Relaxed structures from a DFT study of HCOOH adsorbed on Rh(111) precovered with 6.0 Cl per nm²

They can include metastable forms and reference structures, such as a clean host or a free molecule. Learned potentials proposed many of the starting structures, and made any amorphous part.

A slab (CCl6H2O2Rh64), relaxed in rev-vdW-DF2 with the first 32 atoms held:
75
Lattice="10.7803 0 0 -5.3901 9.336 0 0 0 25" pbc="T T F"
Rh 0 1.556 6
Rh 2.695 1.556 6
Rh 5.39 1.556 6
Rh 8.085 1.556 6
Rh -1.347 3.89 6
Rh 1.347 3.89 6
Rh 4.043 3.89 6
Rh 6.738 3.89 6
Rh -2.695 6.224 6
Rh 0 6.224 6
Rh 2.695 6.224 6
Rh 5.39 6.224 6
Rh -4.043 8.558 6
Rh -1.348 8.558 6
Rh 1.348 8.558 6
Rh 4.043 8.558 6
Rh 1.347 0.778 8.2
Rh 4.043 0.778 8.2
Rh 6.738 0.778 8.2
Rh 9.433 0.778 8.2
Rh 0 3.112 8.2
Rh 2.695 3.112 8.2
Rh 5.39 3.112 8.2
Rh 8.085 3.112 8.2
Rh -1.347 5.446 8.2
Rh 1.347 5.446 8.2
Rh 4.043 5.446 8.2
Rh 6.738 5.446 8.2
Rh -2.695 7.78 8.2
Rh 0 7.78 8.2
Rh 2.695 7.78 8.2
Rh 5.39 7.78 8.2
Rh -0.004 0.013 10.368
Rh 5.379 0 10.357
Rh 1.361 2.334 10.37
Rh 4.053 2.336 10.399
Rh 6.727 2.349 10.374
Rh 9.419 2.331 10.368
Rh -2.682 4.665 10.37
Rh -0.001 4.678 10.362
Rh 2.684 4.661 10.396
Rh 5.382 4.681 10.398
Rh -4.04 6.997 10.361
Rh -1.352 7.006 10.428
Rh 1.337 7.019 10.372
Rh 4.032 6.989 10.368
Rh -2.711 9.324 10.374
Rh 2.7 9.331 10.365
Rh -0.008 1.542 12.525
Rh 5.395 1.587 12.522
Rh 8.097 1.562 12.526
Rh -1.349 3.888 12.523
Rh 1.367 3.872 12.52
Rh 5.354 6.215 12.523
Rh -4.048 8.559 12.528
Rh 1.345 8.56 12.517
Rh 4.029 8.57 12.522
Rh 2.697 1.541 12.55
Rh 4.038 3.892 12.595
Rh 6.745 3.905 12.555
Rh -2.669 6.198 12.571
Rh 2.673 6.234 12.555
Rh 0 6.262 12.574
Rh -1.388 8.55 12.579
Cl 6.832 0.845 14.439
Cl 0.016 3.021 14.421
Cl 5.286 7.815 14.42
Cl 3.298 0.408 14.576
Cl 7.434 4.992 14.58
Cl 1.369 6.331 14.563
O 3.854 4.008 14.749
H 5.382 2.826 15.486
C 4.518 3.486 15.643
O 4.239 3.681 16.924
H 3.457 4.275 16.979

A slab (CCl6H2O2Rh64), relaxed in rev-vdW-DF2 with the first 32 atoms held:
75
Lattice="10.7803 0 0 -5.3901 9.336 0 0 0 25" pbc="T T F"
Rh 0 1.556 6
Rh 2.695 1.556 6
Rh 5.39 1.556 6
Rh 8.085 1.556 6
Rh -1.347 3.89 6
Rh 1.347 3.89 6
Rh 4.043 3.89 6
Rh 6.738 3.89 6
Rh -2.695 6.224 6
Rh 0 6.224 6
Rh 2.695 6.224 6
Rh 5.39 6.224 6
Rh -4.043 8.558 6
Rh -1.348 8.558 6
Rh 1.348 8.558 6
Rh 4.043 8.558 6
Rh 1.347 0.778 8.2
Rh 4.043 0.778 8.2
Rh 6.738 0.778 8.2
Rh 9.433 0.778 8.2
Rh 0 3.112 8.2
Rh 2.695 3.112 8.2
Rh 5.39 3.112 8.2
Rh 8.085 3.112 8.2
Rh -1.347 5.446 8.2
Rh 1.347 5.446 8.2
Rh 4.043 5.446 8.2
Rh 6.738 5.446 8.2
Rh -2.695 7.78 8.2
Rh 0 7.78 8.2
Rh 2.695 7.78 8.2
Rh 5.39 7.78 8.2
Rh 2.693 0.006 10.403
Rh 5.388 0.017 10.386
Rh -1.348 2.342 10.371
Rh 1.331 2.322 10.37
Rh 4.038 2.344 10.381
Rh 6.747 2.329 10.364
Rh 0.006 4.663 10.367
Rh 2.692 4.669 10.359
Rh 5.384 4.671 10.361
Rh 8.07 4.666 10.377
Rh -1.352 7.012 10.362
Rh 1.343 6.996 10.406
Rh 4.041 7.024 10.373
Rh 6.742 6.992 10.413
Rh -5.38 9.327 10.373
Rh 2.684 9.33 10.369
Rh 0.001 1.554 12.526
Rh 5.402 1.567 12.539
Rh 8.075 1.555 12.516
Rh -1.349 3.877 12.527
Rh 4.036 3.901 12.505
Rh -2.72 6.216 12.541
Rh 0.026 6.213 12.527
Rh 2.671 6.245 12.544
Rh 5.402 6.246 12.546
Rh 4.035 8.548 12.535
Rh -1.337 8.585 12.524
Rh 2.675 1.554 12.555
Rh 1.339 3.871 12.554
Rh 6.742 3.87 12.555
Rh -4.016 8.531 12.609
Rh 1.324 8.541 12.589
Cl 9.374 0.775 14.401
Cl -1.331 5.406 14.419
Cl 4.024 5.675 14.431
Cl 2.033 2.721 14.544
Cl 6.003 2.724 14.556
O -1.13 8.662 14.715
O 1.091 8.502 14.81
Cl -3.92 8.338 14.986
H -2.075 8.551 15.156
C 0.005 8.53 15.382
H -0.083 8.456 16.478

A slab (CCl6H2O2Rh64), relaxed in rev-vdW-DF2 with the first 32 atoms held:
75
Lattice="10.7803 0 0 -5.3901 9.336 0 0 0 25" pbc="T T F"
Rh 0 1.556 6
Rh 2.695 1.556 6
Rh 5.39 1.556 6
Rh 8.085 1.556 6
Rh -1.347 3.89 6
Rh 1.347 3.89 6
Rh 4.043 3.89 6
Rh 6.738 3.89 6
Rh -2.695 6.224 6
Rh 0 6.224 6
Rh 2.695 6.224 6
Rh 5.39 6.224 6
Rh -4.043 8.558 6
Rh -1.348 8.558 6
Rh 1.348 8.558 6
Rh 4.043 8.558 6
Rh 1.347 0.778 8.2
Rh 4.043 0.778 8.2
Rh 6.738 0.778 8.2
Rh 9.433 0.778 8.2
Rh 0 3.112 8.2
Rh 2.695 3.112 8.2
Rh 5.39 3.112 8.2
Rh 8.085 3.112 8.2
Rh -1.347 5.446 8.2
Rh 1.347 5.446 8.2
Rh 4.043 5.446 8.2
Rh 6.738 5.446 8.2
Rh -2.695 7.78 8.2
Rh 0 7.78 8.2
Rh 2.695 7.78 8.2
Rh 5.39 7.78 8.2
Rh 2.688 0.013 10.369
Rh 5.367 0.003 10.37
Rh 8.084 0.014 10.383
Rh -1.344 2.329 10.36
Rh 1.345 2.344 10.44
Rh 4.039 2.343 10.421
Rh 6.735 2.332 10.358
Rh -2.7 4.685 10.368
Rh -0.012 4.659 10.371
Rh 2.699 4.666 10.362
Rh 5.395 4.663 10.369
Rh -1.34 7 10.362
Rh 1.354 7.016 10.369
Rh 4.027 7.006 10.403
Rh 6.721 6.999 10.372
Rh -5.377 9.327 10.37
Rh 8.086 1.561 12.504
Rh -1.338 3.904 12.536
Rh 6.738 3.903 12.521
Rh -2.694 6.216 12.523
Rh -0.019 6.232 12.513
Rh 2.687 6.271 12.528
Rh -4.052 8.554 12.523
Rh -1.347 8.56 12.516
Rh 0.014 1.535 12.584
Rh 5.375 1.539 12.557
Rh 2.691 1.596 12.624
Rh 1.329 3.881 12.563
Rh 4.072 3.884 12.562
Rh 5.38 6.209 12.557
Rh 1.332 8.566 12.555
Rh 4.05 8.551 12.557
Cl 8.123 3.289 14.431
Cl 1.254 5.528 14.408
Cl -2.704 7.694 14.417
Cl 6.091 0.364 14.543
Cl 10.056 0.313 14.563
Cl 4.728 5.065 14.567
H 0.911 2.69 14.73
O 2.971 1.488 14.765
C 2.339 1.935 15.726
O 1.211 2.597 15.688
H 2.717 1.793 16.751

A slab (CCl6H2O2Rh64), relaxed in rev-vdW-DF2 with the first 32 atoms held:
75
Lattice="10.7803 0 0 -5.3901 9.336 0 0 0 25" pbc="T T F"
Rh 0 1.556 6
Rh 2.695 1.556 6
Rh 5.39 1.556 6
Rh 8.085 1.556 6
Rh -1.347 3.89 6
Rh 1.347 3.89 6
Rh 4.043 3.89 6
Rh 6.738 3.89 6
Rh -2.695 6.224 6
Rh 0 6.224 6
Rh 2.695 6.224 6
Rh 5.39 6.224 6
Rh -4.043 8.558 6
Rh -1.348 8.558 6
Rh 1.348 8.558 6
Rh 4.043 8.558 6
Rh 1.347 0.778 8.2
Rh 4.043 0.778 8.2
Rh 6.738 0.778 8.2
Rh 9.433 0.778 8.2
Rh 0 3.112 8.2
Rh 2.695 3.112 8.2
Rh 5.39 3.112 8.2
Rh 8.085 3.112 8.2
Rh -1.347 5.446 8.2
Rh 1.347 5.446 8.2
Rh 4.043 5.446 8.2
Rh 6.738 5.446 8.2
Rh -2.695 7.78 8.2
Rh 0 7.78 8.2
Rh 2.695 7.78 8.2
Rh 5.39 7.78 8.2
Rh -0.002 0.009 10.359
Rh 2.683 0 10.409
Rh 5.391 0.02 10.386
Rh -1.348 2.35 10.373
Rh 1.334 2.335 10.417
Rh 4.024 2.325 10.373
Rh 6.745 2.326 10.364
Rh 0.002 4.665 10.356
Rh 2.703 4.657 10.368
Rh 5.383 4.678 10.369
Rh 8.067 4.663 10.369
Rh -4.036 7.002 10.368
Rh -1.346 7.011 10.358
Rh 1.332 6.998 10.391
Rh 4.025 7.005 10.375
Rh 2.695 9.322 10.402
Rh 5.397 1.548 12.515
Rh 8.092 1.557 12.545
Rh -1.359 3.891 12.526
Rh 4.039 3.893 12.52
Rh 6.741 3.9 12.526
Rh -2.713 6.234 12.525
Rh -0.008 6.248 12.511
Rh 5.393 6.21 12.528
Rh 4.014 8.537 12.527
Rh -4.028 8.559 12.537
Rh -1.342 8.574 12.543
Rh 2.66 1.542 12.607
Rh -0.02 1.59 12.569
Rh 1.372 3.89 12.559
Rh 2.689 6.211 12.553
Rh 1.344 8.556 12.589
Cl 5.486 3.086 14.423
Cl -1.437 5.497 14.415
Cl 5.411 7.701 14.409
Cl 9.363 1.627 14.552
Cl 2.084 5.073 14.551
O 1.204 8.61 14.775
O -1.034 8.745 14.794
Cl 2.396 1.433 14.976
H 3.617 0.08 15.133
C 0.157 8.854 15.366
H 0.154 9.17 16.423
